Relaxed point defects in Sr3CdMgAs2Se2 (R3m)

Each is one defect in a periodic cell, named by the atoms that it adds and removes. Nearby atoms may have rearranged, and its site needn't be the most stable one. Unless it was free, the lattice is the bulk crystal's, which may come from another functional.

One Se vacancy (As14Cd7Mg7Se13Sr21), relaxed in r2SCAN+rVV10:
62
Lattice="11.0507 -3.8281 0 -19.8913 -3.8281 0 11.0507 -8.9322 -14.6003" pbc="T T T"
Se -6.631 -11.484 -12.803
Se -2.208 -11.483 -12.809
Se 2.208 -11.482 -12.808
Se 6.641 -11.487 -12.81
Se 11.049 -11.489 -12.809
Se 15.462 -11.49 -12.811
Se 19.891 -11.474 -12.811
Sr -8.841 -10.208 -11.006
Sr -4.42 -10.208 -11.007
Sr 0 -10.209 -11.006
Sr 4.421 -10.21 -11.008
Sr 8.842 -10.206 -11.007
Sr 13.259 -10.209 -11.006
Sr 17.678 -10.209 -11.008
As -0.001 -12.761 -9.099
As -6.63 -8.931 -9.098
As -2.21 -8.93 -9.098
As 2.211 -8.933 -9.097
As 6.629 -8.932 -9.1
As 11.05 -8.932 -9.096
As 15.471 -8.932 -9.1
Mg -2.21 -11.484 -8.234
Mg 2.21 -11.486 -8.231
Mg -4.419 -7.655 -8.232
Mg 0.001 -7.657 -8.233
Mg 4.419 -7.656 -8.232
Mg 8.839 -7.656 -8.234
Mg 13.261 -7.655 -8.233
Cd -11.05 -8.933 -6.338
Cd -6.625 -8.93 -6.335
Cd -2.207 -8.932 -6.337
Cd 2.211 -8.938 -6.335
Cd 6.626 -8.93 -6.337
Cd 0.001 -5.104 -6.332
Cd 4.421 -5.103 -6.338
As -13.26 -7.657 -5.484
As -8.84 -7.663 -5.477
As -4.414 -7.653 -5.478
As 0.002 -7.657 -5.477
As 4.414 -7.653 -5.477
As 8.839 -7.658 -5.48
As 2.211 -3.827 -5.479
Sr -15.47 -6.38 -3.602
Sr -11.05 -6.38 -3.602
Sr -6.63 -6.38 -3.602
Sr -2.203 -6.376 -3.601
Sr 2.204 -6.376 -3.601
Sr 6.63 -6.38 -3.602
Sr 11.05 -6.389 -3.6
Se -17.684 -5.109 -1.803
Se -13.26 -5.099 -1.802
Se -8.841 -5.101 -1.802
Se -4.416 -5.106 -1.802
Se 4.417 -5.105 -1.803
Se 8.842 -5.107 -1.802
Sr -8.841 -7.656 -0.007
Sr -15.472 -3.829 -0.006
Sr -11.05 -3.822 -0.012
Sr -6.63 -3.828 -0.006
Sr -2.206 -3.831 -0.012
Sr 2.205 -3.832 -0.012
Sr 6.63 -3.828 -0.008
